Relaxed structures: amorphous Zr0.7Be0.3O1.7 on 4H-SiC

The learned potential PET-MAD made the insulator by melting and quenching. DFT then relaxed each cell, the stacks only partly.

A periodic stack with two interfaces, and hydrogen caps where the channel is cut (Be11C120H24O75Si120Zr26), relaxed in r2SCAN:
376
Lattice="9.2284 5.328 0 -9.2284 5.328 0 0 0 43.0895" pbc="T T T"
Si -0.015 5.274 0.029
Si -3.075 5.296 0.057
Si -1.541 7.984 0.351
C -7.651 4.445 0.512
C -0.003 1.756 0.584
C 3.074 1.777 0.612
C -4.605 4.425 0.638
C 1.535 4.414 0.599
C 4.611 4.45 0.58
C -3.102 7.106 0.609
C 0.001 7.079 0.63
C 3.063 7.093 0.61
C 6.156 7.096 0.589
C -1.518 9.764 0.642
C -1.544 4.436 0.672
Si 0.005 1.772 2.486
Si 3.07 1.777 2.489
Si -7.672 4.447 2.459
Si -4.615 4.432 2.507
Si -1.541 4.431 2.532
Si 1.54 4.427 2.494
Si 4.606 4.445 2.484
Si 7.696 4.447 2.548
Si -3.089 7.103 2.548
Si 3.077 7.102 2.495
Si 6.15 7.104 2.486
Si 0.006 7.097 2.551
C -1.538 0.888 3.142
C 1.538 0.888 3.142
C -6.152 3.552 3.142
C -3.076 3.552 3.142
C 0 3.552 3.142
C 3.076 3.552 3.142
C 6.152 3.552 3.142
C -4.614 6.216 3.142
C -1.538 6.216 3.142
C 1.538 6.216 3.142
C 4.614 6.216 3.142
C 0 8.88 3.142
Si -1.538 0.888 5.036
Si 1.538 0.888 5.036
Si -6.152 3.552 5.036
Si -3.076 3.552 5.036
Si 0 3.552 5.036
Si 3.076 3.552 5.036
Si 6.152 3.552 5.036
Si -4.614 6.216 5.036
Si -1.538 6.216 5.036
Si 1.538 6.216 5.036
Si 4.614 6.216 5.036
Si 0 8.88 5.036
C -3.076 1.776 5.666
C 0 1.776 5.666
C 3.076 1.776 5.666
C -7.69 4.44 5.666
C -4.614 4.44 5.666
C -1.538 4.44 5.666
C 1.538 4.44 5.666
C 4.614 4.44 5.666
C 7.69 4.44 5.666
C -3.076 7.104 5.666
C 0 7.104 5.666
C 3.076 7.104 5.666
Si -3.076 1.776 7.554
Si 0 1.776 7.554
Si 3.076 1.776 7.554
Si -7.69 4.44 7.554
Si -4.614 4.44 7.554
Si -1.538 4.44 7.554
Si 1.538 4.44 7.554
Si 4.614 4.44 7.554
Si 7.69 4.44 7.554
Si -3.076 7.104 7.554
Si 0 7.104 7.554
Si 3.076 7.104 7.554
C 0 0 8.178
C -4.614 2.664 8.178
C -1.538 2.664 8.178
C 1.538 2.664 8.178
C 4.614 2.664 8.178
C -6.152 5.328 8.178
C -3.076 5.328 8.178
C 0 5.328 8.178
C 3.076 5.328 8.178
C 6.152 5.328 8.178
C -1.538 7.992 8.178
C 1.538 7.992 8.178
Si 0 0 10.071
Si -4.614 2.664 10.071
Si -1.538 2.664 10.071
Si 1.538 2.664 10.071
Si 4.614 2.664 10.071
Si -6.152 5.328 10.071
Si -3.076 5.328 10.071
Si 0 5.328 10.071
Si 3.076 5.328 10.071
Si 6.152 5.328 10.071
Si -1.538 7.992 10.071
Si 1.538 7.992 10.071
C -3.076 1.776 10.702
C 0 1.776 10.702
C 3.076 1.776 10.702
C -7.69 4.44 10.702
C -4.614 4.44 10.702
C -1.538 4.44 10.702
C 1.538 4.44 10.702
C 4.614 4.44 10.702
C 7.69 4.44 10.702
C -3.076 7.104 10.702
C 0 7.104 10.702
C 3.076 7.104 10.702
H -3.076 1.776 11.772
H 0 1.776 11.772
H 3.076 1.776 11.772
H -7.69 4.44 11.772
H -4.614 4.44 11.772
H -1.538 4.44 11.772
H 1.538 4.44 11.772
H 4.614 4.44 11.772
H 7.69 4.44 11.772
H -3.076 7.104 11.772
H 0 7.104 11.772
H 3.076 7.104 11.772
H -3.076 1.776 15.632
H 0 1.776 15.632
H 3.076 1.776 15.632
H -7.69 4.44 15.632
H -4.614 4.44 15.632
H -1.538 4.44 15.632
H 1.538 4.44 15.632
H 4.614 4.44 15.632
H 7.69 4.44 15.632
H -3.076 7.104 15.632
H 0 7.104 15.632
H 3.076 7.104 15.632
C -3.076 1.776 16.702
C 0 1.776 16.702
C 3.076 1.776 16.702
C -7.69 4.44 16.702
C -4.614 4.44 16.702
C -1.538 4.44 16.702
C 1.538 4.44 16.702
C 4.614 4.44 16.702
C 7.69 4.44 16.702
C -3.076 7.104 16.702
C 0 7.104 16.702
C 3.076 7.104 16.702
Si 0 0 17.333
Si -4.614 2.664 17.333
Si -1.538 2.664 17.333
Si 1.538 2.664 17.333
Si 4.614 2.664 17.333
Si -6.152 5.328 17.333
Si -3.076 5.328 17.333
Si 0 5.328 17.333
Si 3.076 5.328 17.333
Si 6.152 5.328 17.333
Si -1.538 7.992 17.333
Si 1.538 7.992 17.333
C 0 0 19.227
C -4.614 2.664 19.227
C -1.538 2.664 19.227
C 1.538 2.664 19.227
C 4.614 2.664 19.227
C -6.152 5.328 19.227
C -3.076 5.328 19.227
C 0 5.328 19.227
C 3.076 5.328 19.227
C 6.152 5.328 19.227
C -1.538 7.992 19.227
C 1.538 7.992 19.227
Si -3.076 1.776 19.85
Si 0 1.776 19.85
Si 3.076 1.776 19.85
Si -7.69 4.44 19.85
Si -4.614 4.44 19.85
Si -1.538 4.44 19.85
Si 1.538 4.44 19.85
Si 4.614 4.44 19.85
Si 7.69 4.44 19.85
Si -3.076 7.104 19.85
Si 0 7.104 19.85
Si 3.076 7.104 19.85
C -3.076 1.776 21.738
C 0 1.776 21.738
C 3.076 1.776 21.738
C -7.69 4.44 21.738
C -4.614 4.44 21.738
C -1.538 4.44 21.738
C 1.538 4.44 21.738
C 4.614 4.44 21.738
C 7.69 4.44 21.738
C -3.076 7.104 21.738
C 0 7.104 21.738
C 3.076 7.104 21.738
Si -1.538 0.888 22.368
Si 1.538 0.888 22.368
Si -6.152 3.552 22.368
Si -3.076 3.552 22.368
Si 0 3.552 22.368
Si 3.076 3.552 22.368
Si 6.152 3.552 22.368
Si -4.614 6.216 22.368
Si -1.538 6.216 22.368
Si 1.538 6.216 22.368
Si 4.614 6.216 22.368
Si 0 8.88 22.368
C -1.538 0.888 24.262
C 1.538 0.888 24.262
C -6.152 3.552 24.262
C -3.076 3.552 24.262
C 0 3.552 24.262
C 3.076 3.552 24.262
C 6.152 3.552 24.262
C -4.614 6.216 24.262
C -1.538 6.216 24.262
C 1.538 6.216 24.262
C 4.614 6.216 24.262
C 0 8.88 24.262
Si 0.009 1.778 24.903
Si 3.068 1.779 24.903
Si -4.614 4.443 24.887
Si -1.536 4.441 24.897
Si 1.538 4.443 24.927
Si 4.604 4.436 24.906
Si -3.074 7.102 24.9
Si 0.004 7.107 24.897
Si 3.077 7.099 24.896
Si 6.155 7.1 24.89
Si -1.537 9.767 24.873
Si 1.533 9.769 24.898
C 7.682 4.447 26.74
C 0.019 1.789 26.811
C 3.054 1.784 26.789
C -4.618 4.45 26.772
C -1.534 4.442 26.791
C 4.587 4.428 26.81
C -3.065 7.102 26.801
C 0.012 7.124 26.782
C 3.087 7.103 26.786
C 6.162 7.092 26.785
C 1.517 9.777 26.797
C 1.531 4.463 26.857
Si -4.601 2.671 27.357
Si -1.527 2.666 27.393
Si -6.175 5.331 27.402
Si -3.071 5.317 27.398
Si 6.134 5.297 27.378
Si 9.201 5.334 27.393
Si -4.627 7.966 27.431
Si -1.521 8.013 27.377
Si 1.555 8.006 27.421
Si 1.549 2.692 27.482
Si 3.076 5.343 27.481
Si -0.019 5.369 27.461
O -1.502 2.648 29.044
O -4.545 2.663 29.008
O 6.228 5.116 29.001
O -6.141 5.331 29.03
O -4.67 7.805 29.045
O 1.713 8.004 29.046
O -1.468 8.162 29.036
O -3.079 5.271 29.076
O 8.987 5.352 29.051
O -0.138 5.532 29.076
O 1.508 2.737 29.169
O 3.088 5.42 29.155
Be -1.479 9.731 29.577
Zr -4.732 6.099 30.234
Zr 3.085 7.342 30.324
Zr 0.06 1.736 30.408
Be 5.778 4.649 30.417
Zr -3.008 3.209 30.487
Zr -1.325 6.476 30.454
Zr 2.492 4.148 30.955
O 7.213 4.541 31.046
O 4.553 4.167 31.238
O -1.67 4.625 31.291
O -3.167 7.046 31.346
O -4.435 4.4 31.375
O 4.895 7.184 31.421
O -1.661 1.909 31.497
O 2.018 5.98 31.466
O 0.552 0.391 31.814
O 0.944 3.059 31.766
O -5.82 6.815 31.838
O -0.288 7.341 31.836
O 2.58 8.538 32.039
Zr -4.248 8.093 32.697
Be -1.506 4.346 32.777
Zr -6.88 5.192 32.814
Zr 7.556 5.575 32.772
Zr 1.182 7.351 33.123
O 2.869 3.937 33.182
Zr -4.612 2.777 33.325
O 6.502 3.911 33.507
O -0.176 4.761 33.548
O -2.567 3.678 33.663
O 6.01 6.475 33.824
Zr 1.042 3.044 33.937
O 3.102 6.695 33.908
O 0.932 9.406 33.874
O -5.385 4.565 34.172
O -0.601 1.242 34.312
O 2.108 1.257 34.411
O -2.382 6.647 34.555
O 4.521 2.68 34.74
Zr 3.759 4.994 34.979
O 0.356 7.009 34.972
Zr -1.098 5.377 35.339
Zr -2.295 2.324 35.388
Be 3.238 2.059 35.498
O -4.377 2.616 35.491
Zr -2.642 8.402 35.471
Zr -8.706 5.222 35.628
O -0.361 3.376 35.678
O 2.302 3.501 35.684
O 5.403 4.717 36.125
Zr -4.726 4.451 36.227
O -1.114 9.593 36.188
O -2.741 4.441 36.319
O 2.925 5.908 36.519
O 1.871 9.209 36.526
Zr 1.474 7.108 36.672
O 0.97 1.425 36.898
O -5.54 6.523 36.881
O 0.139 5.545 37.039
O -2.284 1.472 37.181
Zr 0.949 3.6 37.415
O -2.824 7.705 37.377
Be -6.94 6.452 37.808
Be -4.314 7.316 38.024
O -5.377 3.824 38.074
Zr 6.208 4.837 38.076
Be 2.212 9.283 38.175
O 4.486 3.501 38.515
Be -1.809 2.086 38.565
O 1.747 7.758 38.676
O 2.137 2.392 38.815
O -0.466 3.038 38.84
O -7.524 5.286 38.847
O 4.832 6.004 38.992
Be -2.34 7.41 39.029
O 1.728 4.872 39.06
O -2.931 3.158 39.181
O 7.831 6.042 39.341
O -3.789 6.505 39.311
O -1.074 6.352 39.413
Zr 4.463 7.815 39.5
O -2.058 8.956 39.492
Zr 0.559 1.273 39.872
Zr 3.229 3.723 40.005
Zr 0.881 6.455 40.019
Zr -1.764 4.49 40.175
Be 7.51 4.896 40.468
Be -4.436 6.295 40.742
O 1.555 2.549 41.358
O 2.962 5.281 41.397
O 9.106 5.284 41.389
O -5.733 5.516 41.375
O 1.379 7.78 41.443
O -4.704 7.928 41.4
O -1.461 2.912 41.46
O 6.356 5.202 41.462
O -0.1 5.253 41.481
O -3.072 5.394 41.499
O 4.506 7.993 41.457
Si 1.536 2.63 43.019
Si 4.573 2.686 43.045
Si 3.058 5.329 43.034
Si 6.164 5.319 43.03
Si -6.061 5.356 42.952
Si 1.543 7.976 43.042
Si 0.013 10.639 43.031
Si -1.536 2.677 43.065
Si 4.603 7.983 43.072

A periodic stack with two interfaces, and hydrogen caps where the channel is cut (Be11C120H24O75Si120Zr26), relaxed in r2SCAN:
376
Lattice="9.2284 5.328 0 -9.2284 5.328 0 0 0 43.4513" pbc="T T T"
Si 1.553 2.639 0.004
Si -6.153 5.331 0.042
Si -3.073 5.346 0.044
Si 3.051 5.306 -0.001
Si -1.568 7.997 0.04
Si 4.605 7.968 0.023
Si 4.582 2.661 0.161
C 0.004 7.106 0.542
C -0.014 1.757 0.554
C -4.607 4.426 0.619
C -1.539 4.437 0.614
C 1.507 4.43 0.597
C 3.072 7.086 0.616
C 6.144 7.065 0.583
C 1.55 9.746 0.623
C -1.543 9.762 0.632
C 4.582 4.444 0.668
C -6.171 7.089 0.694
C -3.085 7.099 0.688
Si -0.005 1.772 2.485
Si 3.069 1.773 2.549
Si -4.612 4.436 2.517
Si -1.534 4.439 2.506
Si 1.53 4.439 2.5
Si 4.607 4.447 2.531
Si 7.689 4.441 2.51
Si -3.074 7.1 2.548
Si 0.004 7.105 2.482
Si 3.075 7.101 2.508
Si 6.152 7.091 2.493
Si 1.54 9.759 2.506
C -1.538 0.888 3.142
C 1.538 0.888 3.142
C -6.152 3.552 3.142
C -3.076 3.552 3.142
C 0 3.552 3.142
C 3.076 3.552 3.142
C 6.152 3.552 3.142
C -4.614 6.216 3.142
C -1.538 6.216 3.142
C 1.538 6.216 3.142
C 4.614 6.216 3.142
C 0 8.88 3.142
Si -1.538 0.888 5.036
Si 1.538 0.888 5.036
Si -6.152 3.552 5.036
Si -3.076 3.552 5.036
Si 0 3.552 5.036
Si 3.076 3.552 5.036
Si 6.152 3.552 5.036
Si -4.614 6.216 5.036
Si -1.538 6.216 5.036
Si 1.538 6.216 5.036
Si 4.614 6.216 5.036
Si 0 8.88 5.036
C -3.076 1.776 5.666
C 0 1.776 5.666
C 3.076 1.776 5.666
C -7.69 4.44 5.666
C -4.614 4.44 5.666
C -1.538 4.44 5.666
C 1.538 4.44 5.666
C 4.614 4.44 5.666
C 7.69 4.44 5.666
C -3.076 7.104 5.666
C 0 7.104 5.666
C 3.076 7.104 5.666
Si -3.076 1.776 7.554
Si 0 1.776 7.554
Si 3.076 1.776 7.554
Si -7.69 4.44 7.554
Si -4.614 4.44 7.554
Si -1.538 4.44 7.554
Si 1.538 4.44 7.554
Si 4.614 4.44 7.554
Si 7.69 4.44 7.554
Si -3.076 7.104 7.554
Si 0 7.104 7.554
Si 3.076 7.104 7.554
C 0 0 8.178
C -4.614 2.664 8.178
C -1.538 2.664 8.178
C 1.538 2.664 8.178
C 4.614 2.664 8.178
C -6.152 5.328 8.178
C -3.076 5.328 8.178
C 0 5.328 8.178
C 3.076 5.328 8.178
C 6.152 5.328 8.178
C -1.538 7.992 8.178
C 1.538 7.992 8.178
Si 0 0 10.071
Si -4.614 2.664 10.071
Si -1.538 2.664 10.071
Si 1.538 2.664 10.071
Si 4.614 2.664 10.071
Si -6.152 5.328 10.071
Si -3.076 5.328 10.071
Si 0 5.328 10.071
Si 3.076 5.328 10.071
Si 6.152 5.328 10.071
Si -1.538 7.992 10.071
Si 1.538 7.992 10.071
C -3.076 1.776 10.702
C 0 1.776 10.702
C 3.076 1.776 10.702
C -7.69 4.44 10.702
C -4.614 4.44 10.702
C -1.538 4.44 10.702
C 1.538 4.44 10.702
C 4.614 4.44 10.702
C 7.69 4.44 10.702
C -3.076 7.104 10.702
C 0 7.104 10.702
C 3.076 7.104 10.702
H -3.076 1.776 11.772
H 0 1.776 11.772
H 3.076 1.776 11.772
H -7.69 4.44 11.772
H -4.614 4.44 11.772
H -1.538 4.44 11.772
H 1.538 4.44 11.772
H 4.614 4.44 11.772
H 7.69 4.44 11.772
H -3.076 7.104 11.772
H 0 7.104 11.772
H 3.076 7.104 11.772
H -3.076 1.776 15.632
H 0 1.776 15.632
H 3.076 1.776 15.632
H -7.69 4.44 15.632
H -4.614 4.44 15.632
H -1.538 4.44 15.632
H 1.538 4.44 15.632
H 4.614 4.44 15.632
H 7.69 4.44 15.632
H -3.076 7.104 15.632
H 0 7.104 15.632
H 3.076 7.104 15.632
C -3.076 1.776 16.702
C 0 1.776 16.702
C 3.076 1.776 16.702
C -7.69 4.44 16.702
C -4.614 4.44 16.702
C -1.538 4.44 16.702
C 1.538 4.44 16.702
C 4.614 4.44 16.702
C 7.69 4.44 16.702
C -3.076 7.104 16.702
C 0 7.104 16.702
C 3.076 7.104 16.702
Si 0 0 17.333
Si -4.614 2.664 17.333
Si -1.538 2.664 17.333
Si 1.538 2.664 17.333
Si 4.614 2.664 17.333
Si -6.152 5.328 17.333
Si -3.076 5.328 17.333
Si 0 5.328 17.333
Si 3.076 5.328 17.333
Si 6.152 5.328 17.333
Si -1.538 7.992 17.333
Si 1.538 7.992 17.333
C 0 0 19.227
C -4.614 2.664 19.227
C -1.538 2.664 19.227
C 1.538 2.664 19.227
C 4.614 2.664 19.227
C -6.152 5.328 19.227
C -3.076 5.328 19.227
C 0 5.328 19.227
C 3.076 5.328 19.227
C 6.152 5.328 19.227
C -1.538 7.992 19.227
C 1.538 7.992 19.227
Si -3.076 1.776 19.85
Si 0 1.776 19.85
Si 3.076 1.776 19.85
Si -7.69 4.44 19.85
Si -4.614 4.44 19.85
Si -1.538 4.44 19.85
Si 1.538 4.44 19.85
Si 4.614 4.44 19.85
Si 7.69 4.44 19.85
Si -3.076 7.104 19.85
Si 0 7.104 19.85
Si 3.076 7.104 19.85
C -3.076 1.776 21.738
C 0 1.776 21.738
C 3.076 1.776 21.738
C -7.69 4.44 21.738
C -4.614 4.44 21.738
C -1.538 4.44 21.738
C 1.538 4.44 21.738
C 4.614 4.44 21.738
C 7.69 4.44 21.738
C -3.076 7.104 21.738
C 0 7.104 21.738
C 3.076 7.104 21.738
Si -1.538 0.888 22.368
Si 1.538 0.888 22.368
Si -6.152 3.552 22.368
Si -3.076 3.552 22.368
Si 0 3.552 22.368
Si 3.076 3.552 22.368
Si 6.152 3.552 22.368
Si -4.614 6.216 22.368
Si -1.538 6.216 22.368
Si 1.538 6.216 22.368
Si 4.614 6.216 22.368
Si 0 8.88 22.368
C -1.538 0.888 24.262
C 1.538 0.888 24.262
C -6.152 3.552 24.262
C -3.076 3.552 24.262
C 0 3.552 24.262
C 3.076 3.552 24.262
C 6.152 3.552 24.262
C -4.614 6.216 24.262
C -1.538 6.216 24.262
C 1.538 6.216 24.262
C 4.614 6.216 24.262
C 0 8.88 24.262
Si -3.079 1.783 24.888
Si 0.003 1.782 24.912
Si -4.612 4.447 24.896
Si -1.535 4.442 24.899
Si 1.54 4.441 24.896
Si 4.614 4.439 24.861
Si -6.147 7.104 24.904
Si -3.079 7.105 24.895
Si -0.005 7.104 24.884
Si 3.085 7.101 24.895
Si -1.53 9.768 24.884
Si 1.531 9.771 24.897
C 4.624 4.448 26.702
C -3.077 1.799 26.781
C 0.01 1.806 26.841
C 3.088 1.782 26.807
C -7.705 4.45 26.799
C -4.608 4.469 26.79
C -1.525 4.457 26.782
C 1.553 4.46 26.794
C 7.708 4.458 26.778
C -3.082 7.12 26.782
C -0.013 7.114 26.766
C 3.096 7.108 26.802
Si 6.143 5.336 27.302
Si -0.007 0.032 27.446
Si -4.603 2.702 27.408
Si -1.55 2.696 27.438
Si 1.571 2.695 27.417
Si 4.629 2.701 27.442
Si -6.156 5.333 27.401
Si 0.009 5.346 27.414
Si 3.124 5.314 27.388
Si -3.055 5.36 27.423
Si -1.555 8.001 27.381
Si 1.527 7.977 27.364
O 6.095 5.217 28.936
O 4.634 2.91 29.04
O 3.259 5.099 29.034
O 0.046 5.435 29.049
O 1.571 7.91 28.996
O -1.583 8.031 29.04
O -0.083 0.117 29.137
O -1.711 2.739 29.064
O 1.71 2.757 29.087
O -4.609 2.88 29.076
O -6.295 5.247 29.063
O -2.971 5.342 29.055
Be 4.865 4.344 29.636
Be 2.361 4.039 29.762
Zr -2.957 3.694 30.304
Zr 7.586 4.506 30.294
Zr 2.869 8.668 30.273
Zr -7.535 6.302 30.461
Zr -0.785 6.586 30.487
O -0.245 8.549 30.994
O 5.58 4.367 31.109
O 2.376 4.353 31.278
O -7.48 4.567 31.37
O -1.778 4.982 31.43
Be 2.175 5.892 31.473
O 3.267 7.028 31.474
O -4.78 4.188 31.59
O 0.587 2.165 31.668
O -2.704 2.349 31.847
O -6.044 6.772 31.812
O 0.756 6.346 31.909
O -1.936 7.408 32.217
O 7.847 5.115 32.265
Be -5.034 5.647 32.288
Zr -1.023 2.148 32.851
Zr 2.364 3.083 32.91
Zr -0.371 8.626 33.038
Zr 5.694 4.559 33.108
Zr 4.099 7.938 33.192
Zr -1.961 5.742 33.376
O -4.01 5.981 33.425
O 4.147 3.472 33.63
Be 1.111 6.317 33.617
O -0.979 3.926 33.86
O 2.152 7.525 33.899
O 1.601 4.814 34.015
O 5.134 6.294 33.958
O -5.976 4.351 34.125
O -0.357 6.836 34.189
O 1.078 2.146 34.332
O -2.195 8.957 34.393
O -3.656 3.443 34.467
O 0.634 9.742 34.544
O -1.26 1.134 34.613
Be 2.042 8.879 34.769
Be 0.346 0.768 34.978
Zr -4.562 5.166 35.279
Zr 0.598 3.929 35.518
O -2.586 6.069 35.598
Zr -2.735 2.059 35.666
Zr -2.173 8.031 36.154
Be 0.635 9.597 36.263
O 0.574 0.52 36.502
O -1.199 3.213 36.477
O 2.07 8.74 36.493
O -0.041 5.544 36.848
O -5.66 5.781 36.846
O -0.382 8.458 36.788
O 1.871 3.203 36.901
O 2.689 5.935 36.852
O -3.76 4.006 36.95
O 5.876 6.356 37.141
O 5.304 3.363 37.245
Zr -1.902 4.902 37.415
Zr 1.224 7.084 37.612
Zr 3.387 4.363 37.828
O -2.279 6.887 38.076
Zr 1.124 1.446 38.2
Zr -5.493 4.288 38.184
Be -3.382 7.908 38.445
Be 5.296 6.565 38.5
O 9.132 5.347 39.005
O 2.405 8.218 39.092
O -4.191 2.61 39.237
O 0.191 2.882 39.226
O 4.407 5.535 39.22
O -6.857 5.54 39.34
O 1.821 5.583 39.272
O 2.885 2.913 39.357
O -1.702 4.741 39.456
O -0.106 7.688 39.515
O -4.348 5.268 39.563
O -3.431 7.944 39.945
Zr -1.625 6.709 40.247
Zr 0.832 9.519 40.227
Zr 3.3 6.83 40.442
Zr 1.129 4.034 40.453
Zr -5.427 6.768 40.521
Zr -3.099 3.689 40.641
Be 5.912 3.495 41.326
O -0.071 5.312 41.696
O 1.758 7.992 41.721
O 1.705 2.652 41.82
O -1.75 2.794 41.781
O 6.033 4.973 41.804
O 2.929 5.349 41.795
O -3.043 5.401 41.824
O -1.805 7.998 41.848
O 4.598 7.973 41.796
O 0.082 10.414 41.818
O -6.103 5.457 41.869
O 4.616 2.678 41.979
Si -1.568 2.656 43.416
Si -0.023 5.323 43.378
Si 6.128 5.264 43.393
Si 1.575 7.99 43.369
Si 0.006 10.605 43.426
